Relaxed structures from a DFT study of the etch step (*Ge)(*GeH)(*Si)SiH + HF(g) + H2O(g) → (*Ge)(*GeH)(*Si)SiF + H2(g) + H2O(g) (HF replacing H, with H2O as the proton's relay) on Si0.5Ge0.5(100)-(2×1), with one H on each dimer atom

They can include metastable forms and reference structures, such as a clean host or a free molecule. Learned potentials proposed many of the starting structures, and made any amorphous part.

A slab (FGe28H27OSi28), relaxed in r2SCAN+rVV10 with the first 32 atoms held:
85
Lattice="11.0667 0 0 0 11.0667 0 0 0 27.5" pbc="T T F"
H 3.598 0.842 6.015
H 9.121 0.841 6.005
H 4.704 1.916 6.021
H 10.257 1.954 6.036
H 0.807 3.582 6.037
H 6.372 3.599 6.017
H 1.93 4.685 6.029
H 7.483 4.721 6.046
H 9.133 6.326 6.044
H 3.584 6.371 6
H 4.724 7.489 6.036
H 10.237 7.505 6.044
H 0.831 9.102 6.049
H 6.342 9.119 6.042
H 1.928 10.234 6.017
H 7.467 10.225 6.018
Ge 2.767 0 6.959
Ge 8.3 0 6.959
Si 0 2.767 6.959
Ge 5.533 2.767 6.959
Ge 2.767 5.533 6.959
Si 8.3 5.533 6.959
Si 0 8.3 6.959
Si 5.533 8.3 6.959
Si 1.383 1.383 8.343
Ge 6.917 1.383 8.343
Si 4.15 4.15 8.343
Ge 9.683 4.15 8.343
Si 1.383 6.917 8.343
Si 6.917 6.917 8.343
Ge 4.15 9.683 8.343
Ge 9.683 9.683 8.343
Si 2.726 2.806 9.673
Si 0.05 5.514 9.702
Ge 5.536 5.535 9.719
Ge 2.754 8.28 9.74
Si 8.259 8.303 9.691
Si 5.55 11.047 9.717
Ge 11.061 0.044 9.759
Ge 8.331 2.737 9.786
Ge 4.12 1.388 10.987
Ge 9.669 6.903 10.989
Si 1.366 4.126 11.13
Si 6.933 4.162 11.056
Si 1.393 9.701 11.054
Si 9.701 1.383 11.23
Ge 4.174 6.931 11.216
Ge 6.912 9.671 11.175
Ge 5.545 2.772 12.368
Si 8.285 5.537 12.352
Ge 11.048 8.335 12.369
Si 2.763 11.06 12.351
Si 0.025 2.751 12.56
Ge 2.739 5.501 12.591
Si 5.547 8.314 12.649
Ge 8.333 11.051 12.667
Si 1.438 1.285 13.807
Ge 9.631 4.215 13.835
Si 7.009 6.838 13.845
Si 4.083 9.793 13.838
Ge 4.221 4.09 13.926
Ge 1.3 6.98 13.905
Si 9.777 9.596 13.944
Ge 6.816 1.436 13.959
Si 4.942 0.508 15.113
Ge 3.215 2.216 15.115
Si 6.07 5.072 15.097
Si 10.563 6.004 15.105
Ge 8.852 7.726 15.126
Ge 2.263 8.877 15.108
Si 0.506 10.596 15.084
Ge 7.783 3.318 15.169
F 7.655 10.44 16.356
H 5.185 0.151 16.537
H 5.722 5.507 16.49
H 10.91 5.603 16.5
H 0.188 11.008 16.481
H 2.789 2.561 16.55
H 8.192 2.998 16.614
H 8.487 7.989 16.59
H 2.686 8.533 16.556
H 7.007 9.786 16.612
H 6.071 7.751 16.726
H 4.977 8.836 16.747
O 5.892 8.659 17

A slab (FGe28H27OSi28), relaxed in r2SCAN+rVV10 with the first 32 atoms held:
85
Lattice="11.0667 0 0 0 11.0667 0 0 0 27.5" pbc="T T F"
H 3.598 0.842 6.015
H 9.121 0.841 6.005
H 4.704 1.916 6.021
H 10.257 1.954 6.036
H 0.807 3.582 6.037
H 6.372 3.599 6.017
H 1.93 4.685 6.029
H 7.483 4.721 6.046
H 9.133 6.326 6.044
H 3.584 6.371 6
H 4.724 7.489 6.036
H 10.237 7.505 6.044
H 0.831 9.102 6.049
H 6.342 9.119 6.042
H 1.928 10.234 6.017
H 7.467 10.225 6.018
Ge 2.767 0 6.959
Ge 8.3 0 6.959
Si 0 2.767 6.959
Ge 5.533 2.767 6.959
Ge 2.767 5.533 6.959
Si 8.3 5.533 6.959
Si 0 8.3 6.959
Si 5.533 8.3 6.959
Si 1.383 1.383 8.343
Ge 6.917 1.383 8.343
Si 4.15 4.15 8.343
Ge 9.683 4.15 8.343
Si 1.383 6.917 8.343
Si 6.917 6.917 8.343
Ge 4.15 9.683 8.343
Ge 9.683 9.683 8.343
Si 2.724 2.808 9.675
Si 0.052 5.513 9.703
Ge 5.533 5.532 9.722
Ge 2.753 8.278 9.742
Si 8.259 8.302 9.687
Si 5.549 11.047 9.713
Ge 11.065 0.046 9.76
Ge 8.333 2.741 9.786
Ge 4.12 1.387 10.983
Ge 9.668 6.901 10.986
Si 1.371 4.132 11.137
Si 6.933 4.161 11.06
Si 1.394 9.7 11.056
Si 9.717 1.401 11.229
Ge 4.156 6.912 11.222
Ge 6.905 9.665 11.165
Si 2.766 11.061 12.35
Ge 5.529 2.781 12.368
Si 8.284 5.541 12.353
Ge 11.059 8.318 12.368
Si 0.04 2.77 12.579
Ge 2.729 5.49 12.631
Si 5.533 8.3 12.632
Ge 8.339 11.058 12.627
Si 1.464 1.295 13.82
Si 6.99 6.839 13.833
Si 4.085 9.778 13.824
Ge 6.827 1.432 13.922
Ge 9.64 4.244 13.852
Ge 1.278 6.973 13.948
Si 9.774 9.608 13.902
Ge 4.215 4.066 13.965
Si 4.995 0.451 15.104
Ge 7.79 3.31 15.147
Si 6.08 5.059 15.088
Ge 8.792 7.784 15.113
Ge 2.247 8.897 15.093
Si 0.494 10.608 15.057
Ge 3.26 2.167 15.162
Si 10.513 6.053 15.156
F 2.509 5.258 16.307
H 5.352 0.018 16.489
H 5.788 5.464 16.502
H 8.349 8.162 16.537
H 0.163 11.006 16.458
H 2.84 2.477 16.602
H 8.185 2.979 16.595
H 10.813 5.665 16.561
H 2.634 8.641 16.571
H 2.978 5.755 16.988
H 3.569 7.547 17.704
H 4.713 6.524 17.75
O 3.785 6.647 17.985

A slab (FGe28H27OSi28), relaxed in r2SCAN+rVV10 with the first 32 atoms held:
85
Lattice="11.0667 0 0 0 11.0667 0 0 0 27.5" pbc="T T F"
H 3.598 0.842 6.015
H 9.121 0.841 6.005
H 4.704 1.916 6.021
H 10.257 1.954 6.036
H 0.807 3.582 6.037
H 6.372 3.599 6.017
H 1.93 4.685 6.029
H 7.483 4.721 6.046
H 9.133 6.326 6.044
H 3.584 6.371 6
H 4.724 7.489 6.036
H 10.237 7.505 6.044
H 0.831 9.102 6.049
H 6.342 9.119 6.042
H 1.928 10.234 6.017
H 7.467 10.225 6.018
Ge 2.767 0 6.959
Ge 8.3 0 6.959
Si 0 2.767 6.959
Ge 5.533 2.767 6.959
Ge 2.767 5.533 6.959
Si 8.3 5.533 6.959
Si 0 8.3 6.959
Si 5.533 8.3 6.959
Si 1.383 1.383 8.343
Ge 6.917 1.383 8.343
Si 4.15 4.15 8.343
Ge 9.683 4.15 8.343
Si 1.383 6.917 8.343
Si 6.917 6.917 8.343
Ge 4.15 9.683 8.343
Ge 9.683 9.683 8.343
Si 2.722 2.807 9.674
Si 0.048 5.513 9.703
Ge 5.535 5.534 9.721
Ge 2.755 8.279 9.741
Si 8.258 8.301 9.688
Si 5.55 11.044 9.713
Ge 11.065 0.047 9.76
Ge 8.333 2.742 9.787
Ge 4.115 1.381 10.979
Ge 9.663 6.898 10.989
Si 1.364 4.128 11.135
Si 6.938 4.167 11.062
Si 1.396 9.702 11.054
Si 9.716 1.401 11.23
Ge 4.165 6.921 11.222
Ge 6.906 9.663 11.169
Ge 5.534 2.772 12.35
Si 8.281 5.544 12.37
Ge 11.053 8.326 12.358
Si 2.769 11.056 12.355
Si 0.033 2.768 12.587
Ge 2.724 5.496 12.608
Si 5.541 8.302 12.647
Ge 8.345 11.054 12.629
Si 1.457 1.285 13.822
Si 4.079 9.772 13.838
Ge 6.828 1.434 13.914
Ge 4.226 4.077 13.927
Ge 9.638 4.247 13.872
Si 7 6.845 13.863
Ge 1.277 6.983 13.922
Si 9.78 9.602 13.908
Si 4.997 0.459 15.099
Ge 3.263 2.181 15.132
Ge 7.77 3.313 15.15
Si 6.058 5.07 15.104
Ge 8.807 7.792 15.145
Ge 2.261 8.871 15.118
Si 0.508 10.588 15.067
Si 10.53 6.059 15.161
H 5.354 0.059 16.494
H 5.656 5.478 16.484
H 10.919 5.665 16.542
H 0.164 10.999 16.461
H 2.848 2.529 16.574
H 8.171 2.914 16.583
H 8.381 8.206 16.556
H 2.66 8.531 16.564
F 8.33 5.611 17.565
H 7.729 5.053 18.055
H 5.816 4.261 18.385
H 6.884 3.18 18.547
O 6.673 4.087 18.791

A slab (FGe28H27OSi28), relaxed in r2SCAN+rVV10 with the first 32 atoms held:
85
Lattice="11.0667 0 0 0 11.0667 0 0 0 27.5" pbc="T T F"
H 3.598 0.842 6.015
H 9.121 0.841 6.005
H 4.704 1.916 6.021
H 10.257 1.954 6.036
H 0.807 3.582 6.037
H 6.372 3.599 6.017
H 1.93 4.685 6.029
H 7.483 4.721 6.046
H 9.133 6.326 6.044
H 3.584 6.371 6
H 4.724 7.489 6.036
H 10.237 7.505 6.044
H 0.831 9.102 6.049
H 6.342 9.119 6.042
H 1.928 10.234 6.017
H 7.467 10.225 6.018
Ge 2.767 0 6.959
Ge 8.3 0 6.959
Si 0 2.767 6.959
Ge 5.533 2.767 6.959
Ge 2.767 5.533 6.959
Si 8.3 5.533 6.959
Si 0 8.3 6.959
Si 5.533 8.3 6.959
Si 1.383 1.383 8.343
Ge 6.917 1.383 8.343
Si 4.15 4.15 8.343
Ge 9.683 4.15 8.343
Si 1.383 6.917 8.343
Si 6.917 6.917 8.343
Ge 4.15 9.683 8.343
Ge 9.683 9.683 8.343
Si 2.726 2.81 9.674
Si 0.053 5.514 9.702
Ge 5.533 5.533 9.723
Ge 2.753 8.278 9.744
Si 8.257 8.301 9.687
Si 5.548 11.046 9.713
Ge 11.065 0.045 9.759
Ge 8.332 2.741 9.785
Ge 4.119 1.385 10.982
Ge 9.667 6.901 10.983
Si 1.381 4.141 11.137
Si 6.932 4.159 11.062
Si 1.392 9.699 11.058
Si 9.717 1.4 11.225
Ge 4.158 6.915 11.226
Ge 6.896 9.657 11.165
Ge 5.527 2.778 12.369
Si 8.286 5.539 12.352
Ge 11.055 8.316 12.367
Si 2.764 11.062 12.35
Si 0.047 2.775 12.562
Ge 2.737 5.499 12.644
Si 5.529 8.297 12.649
Ge 8.332 11.05 12.615
Si 1.459 1.306 13.807
Ge 9.653 4.24 13.837
Si 6.988 6.82 13.844
Si 4.063 9.774 13.838
Ge 6.834 1.425 13.914
Si 9.769 9.614 13.894
Ge 4.238 4.078 13.974
Ge 1.29 6.999 13.954
Si 0.475 10.633 15.046
Si 4.989 0.462 15.093
Ge 7.819 3.289 15.131
Si 6.115 5.028 15.117
Si 10.53 6.045 15.144
Ge 8.803 7.778 15.105
Ge 2.216 8.926 15.127
Ge 3.252 2.183 15.154
F 3.428 6.219 16.346
H 0.125 11.047 16.438
H 5.344 0.027 16.485
H 5.88 5.389 16.542
H 10.844 5.648 16.546
H 8.358 8.153 16.538
H 2.828 2.501 16.594
H 8.227 2.943 16.573
H 4.079 6.869 16.603
H 2.566 8.686 16.601
H 6.11 7.817 16.746
H 5.016 8.901 16.738
O 5.194 7.988 16.996

A slab (FGe28H23Si28), relaxed in r2SCAN+rVV10 with the first 32 atoms held:
80
Lattice="11.0667 0 0 0 11.0667 0 0 0 27.5" pbc="T T F"
H 3.598 0.842 6.015
H 9.121 0.841 6.005
H 4.704 1.916 6.021
H 10.257 1.954 6.036
H 0.807 3.582 6.037
H 6.372 3.599 6.017
H 1.93 4.685 6.029
H 7.483 4.721 6.046
H 9.133 6.326 6.044
H 3.584 6.371 6
H 4.724 7.489 6.036
H 10.237 7.505 6.044
H 0.831 9.102 6.049
H 6.342 9.119 6.042
H 1.928 10.234 6.017
H 7.467 10.225 6.018
Ge 2.767 0 6.959
Ge 8.3 0 6.959
Si 0 2.767 6.959
Ge 5.533 2.767 6.959
Ge 2.767 5.533 6.959
Si 8.3 5.533 6.959
Si 0 8.3 6.959
Si 5.533 8.3 6.959
Si 1.383 1.383 8.343
Ge 6.917 1.383 8.343
Si 4.15 4.15 8.343
Ge 9.683 4.15 8.343
Si 1.383 6.917 8.343
Si 6.917 6.917 8.343
Ge 4.15 9.683 8.343
Ge 9.683 9.683 8.343
Si 2.725 2.807 9.674
Si 0.048 5.513 9.702
Ge 5.534 5.534 9.721
Ge 2.754 8.278 9.741
Si 8.257 8.303 9.688
Si 5.548 11.05 9.715
Ge 11.065 0.045 9.76
Ge 8.334 2.739 9.787
Ge 4.119 1.388 10.989
Ge 9.663 6.9 10.987
Si 1.366 4.127 11.132
Si 6.935 4.163 11.058
Si 1.396 9.701 11.055
Si 9.716 1.396 11.231
Ge 4.163 6.919 11.221
Ge 6.906 9.668 11.167
Ge 5.542 2.778 12.37
Si 8.281 5.538 12.36
Ge 11.053 8.323 12.36
Si 2.77 11.056 12.356
Si 0.04 2.762 12.58
Ge 2.726 5.491 12.611
Si 5.537 8.309 12.637
Ge 8.341 11.054 12.636
Si 1.46 1.283 13.822
Si 6.993 6.848 13.841
Si 4.081 9.775 13.838
Ge 6.832 1.431 13.935
Ge 9.637 4.233 13.853
Ge 1.286 6.985 13.924
Si 9.783 9.604 13.911
Ge 4.216 4.076 13.951
Si 4.996 0.454 15.113
Ge 3.258 2.172 15.147
Si 6.073 5.068 15.09
Si 10.528 6.047 15.135
Ge 8.804 7.78 15.125
Ge 2.266 8.873 15.124
Si 0.511 10.587 15.071
Ge 7.785 3.313 15.158
H 5.347 0.041 16.503
H 10.869 5.651 16.532
H 0.166 10.999 16.464
H 2.831 2.518 16.581
H 8.18 2.988 16.607
F 5.704 5.517 16.594
H 8.376 8.152 16.551
H 2.665 8.53 16.567
